Relaxed surfaces of BeSiTi2Co4 (I41/amd)

Miller indices refer to the conventional cell with roughly a = 5.6 Å, c = 11.3 Å. A slab's termination, or an adsorbate's site, needn't be the most stable one. Unless it was free, the lattice is the bulk crystal's, which may come from another functional.

A (102) slab (12 Be, 48 Co, 12 Si and 24 Ti atoms, net moment 1.5 μB), relaxed in r2SCAN:
96
Lattice="5.7235 0 0 0 15.8938 0 0 0 24.6638" pbc="T T F"
Ti 2.862 3.735 7.278
Si 0 3.765 7.346
Ti 2.862 7.727 7.266
Ti 2.862 11.744 7.297
Si 0 15.679 7.346
Ti 2.862 15.676 7.311
Co 1.3 9.721 7.447
Co 4.423 9.721 7.447
Co 1.337 1.775 7.471
Co 4.387 1.775 7.471
Co 1.347 5.735 7.482
Co 4.376 5.735 7.482
Be 0 7.698 7.504
Be 0 11.742 7.515
Co 1.345 13.699 7.487
Co 4.378 13.699 7.487
Be 2.862 1.729 9.304
Co 1.471 3.714 9.347
Co 4.253 3.714 9.347
Si 2.862 5.705 9.309
Co 1.47 7.701 9.336
Co 4.253 7.701 9.336
Si 2.862 9.689 9.283
Co 1.471 11.685 9.339
Co 4.252 11.685 9.339
Be 2.862 13.658 9.306
Co 1.472 15.658 9.348
Co 4.252 15.658 9.348
Ti 0 1.747 9.396
Ti 0 5.708 9.401
Ti 0 9.672 9.366
Ti 0 13.659 9.37
Be 0 3.666 11.337
Ti 2.862 3.651 11.318
Be 0 7.642 11.336
Co 1.444 9.631 11.345
Co 4.28 9.631 11.345
Si 0 11.621 11.332
Si 0 15.594 11.335
Ti 2.862 15.573 11.322
Co 1.438 1.682 11.352
Co 4.285 1.682 11.352
Co 1.441 5.654 11.35
Co 4.282 5.654 11.35
Ti 2.862 7.66 11.354
Ti 2.862 11.63 11.357
Co 1.441 13.603 11.354
Co 4.283 13.603 11.354
Ti 0 1.638 13.342
Si 2.862 1.617 13.329
Co 1.421 3.609 13.31
Co 4.303 3.609 13.31
Ti 0 5.582 13.307
Si 2.862 5.591 13.332
Co 1.418 7.581 13.319
Co 4.305 7.581 13.319
Ti 0 9.552 13.31
Be 2.862 9.57 13.328
Co 1.42 11.557 13.314
Co 4.303 11.557 13.314
Be 2.862 13.546 13.326
Ti 0 13.561 13.346
Co 1.423 15.529 13.311
Co 4.3 15.529 13.311
Co 1.39 1.554 15.316
Co 4.334 1.554 15.316
Ti 2.862 3.553 15.294
Co 1.39 5.527 15.325
Co 4.333 5.527 15.325
Ti 2.862 7.54 15.298
Co 1.391 9.511 15.328
Co 4.332 9.511 15.328
Ti 2.862 11.503 15.263
Co 1.391 13.497 15.317
Co 4.333 13.497 15.317
Ti 2.862 15.465 15.268
Be 0 3.553 15.358
Si 0 7.523 15.381
Si 0 11.506 15.354
Be 0 15.482 15.36
Be 2.862 5.47 17.149
Co 1.516 3.512 17.177
Co 4.207 3.512 17.177
Co 1.562 7.491 17.217
Co 4.162 7.491 17.217
Be 2.862 9.514 17.16
Co 1.515 11.477 17.181
Co 4.209 11.477 17.181
Co 1.525 15.436 17.193
Co 4.198 15.436 17.193
Si 2.862 1.533 17.318
Si 2.862 13.447 17.317
Ti 0 1.536 17.353
Ti 0 5.468 17.366
Ti 0 9.485 17.397
Ti 0 13.477 17.386

A (103) slab (8 Be, 32 Co, 8 Si and 16 Ti atoms, net moment 1.6 μB), relaxed in r2SCAN with the first 24 atoms held:
64
Lattice="5.7235 0 0 -2.8617 10.203 0 0 0 26.6842" pbc="T T F"
Ti 0 9.298 11.238
Si 2.862 9.285 11.216
Co 1.431 1.03 11.602
Co 4.292 1.03 11.602
Si 0 2.979 11.989
Ti 2.862 2.965 11.967
Co 1.431 4.928 12.375
Co 4.293 4.928 12.375
Ti 2.862 6.863 12.74
Be 0 6.877 12.762
Co -1.431 8.825 13.149
Co 1.431 8.825 13.149
Be 2.862 0.571 13.535
Ti 0 0.585 13.557
Co 1.431 2.52 13.922
Co 4.293 2.52 13.922
Ti 0 4.483 14.33
Si 2.862 4.469 14.309
Co -1.431 6.417 14.695
Co 1.431 6.417 14.695
Ti 0 8.352 15.06
Si 2.862 8.366 15.082
Co 1.431 0.112 15.468
Co 4.293 0.112 15.468
Ti 2.862 0.019 7.381
Be 0 0.137 7.595
Co 1.383 1.857 7.85
Co 4.341 1.857 7.85
Si 0 3.829 8.099
Ti 2.862 3.865 8.064
Co -1.342 5.767 8.583
Co 1.342 5.767 8.583
Ti 2.862 7.725 8.759
Si 0 7.727 8.889
Co -1.406 9.705 9.243
Co 1.406 9.705 9.243
Be 2.862 1.484 9.641
Ti 0 1.481 9.699
Co 1.468 3.444 10.055
Co 4.256 3.444 10.055
Be 2.862 5.391 10.376
Ti 0 5.387 10.474
Co -1.467 7.36 10.792
Co 1.467 7.36 10.792
Be 0 2.069 15.927
Ti 2.862 2.062 15.865
Co 1.392 4.007 16.27
Co 4.332 4.007 16.27
Ti 2.862 5.988 16.628
Be 0 5.966 16.683
Co -1.394 7.924 17.007
Co 1.394 7.924 17.007
Si 0 9.895 17.448
Ti 2.862 9.924 17.402
Co 1.509 1.649 17.808
Co 4.214 1.649 17.808
Si 2.862 3.62 18.205
Ti 0 3.609 18.266
Co -1.513 5.59 18.481
Co 1.513 5.59 18.481
Be 2.862 7.58 18.776
Ti 0 7.501 18.972
Co -1.499 9.453 19.229
Co 1.499 9.453 19.229

A (101) slab (6 Be, 24 Co, 6 Si and 12 Ti atoms, net moment 0.3 μB), relaxed in r2SCAN with the first 20 atoms held:
48
Lattice="5.7235 0 0 -2.8617 6.2117 0 0 0 29.305" pbc="T T F"
Co -1.431 5.457 11.795
Co 1.431 5.457 11.795
Ti 0 3.598 12.442
Be 2.862 3.575 12.43
Co 1.431 1.692 13.065
Co 4.292 1.692 13.065
Be 0 6.022 13.7
Ti 2.862 5.999 13.688
Co -1.431 4.139 14.335
Co 1.431 4.139 14.335
Ti 2.862 2.234 14.958
Si 0 2.256 14.97
Co 1.431 0.374 15.605
Co 4.292 0.374 15.605
Si 2.862 4.703 16.24
Ti 0 4.726 16.252
Co 1.431 2.82 16.875
Co 4.293 2.82 16.875
Be 2.862 0.938 17.51
Ti 0 0.961 17.522
Ti 0 6.211 7.433
Be 2.862 6.034 7.665
Co -1.48 4.371 8.081
Co 1.48 4.371 8.081
Ti 0 2.416 8.475
Be 2.862 2.473 8.727
Co 1.443 0.59 9.237
Co 4.281 0.59 9.237
Si 0 4.875 9.863
Ti 2.862 4.855 9.927
Co 1.391 2.984 10.5
Co 4.332 2.984 10.5
Si 0 1.132 11.156
Ti 2.862 1.154 11.175
Co -1.435 5.275 18.122
Co 1.435 5.275 18.122
Be 0 3.392 18.819
Ti 2.862 3.369 18.779
Co 1.398 1.523 19.404
Co 4.325 1.523 19.404
Ti 0 5.807 20.02
Si 2.862 5.842 20.073
Co -1.503 3.936 20.663
Co 1.503 3.936 20.663
Si 2.862 2.071 21.304
Ti 0 2.107 21.377
Co 1.494 0.203 21.818
Co 4.23 0.203 21.818
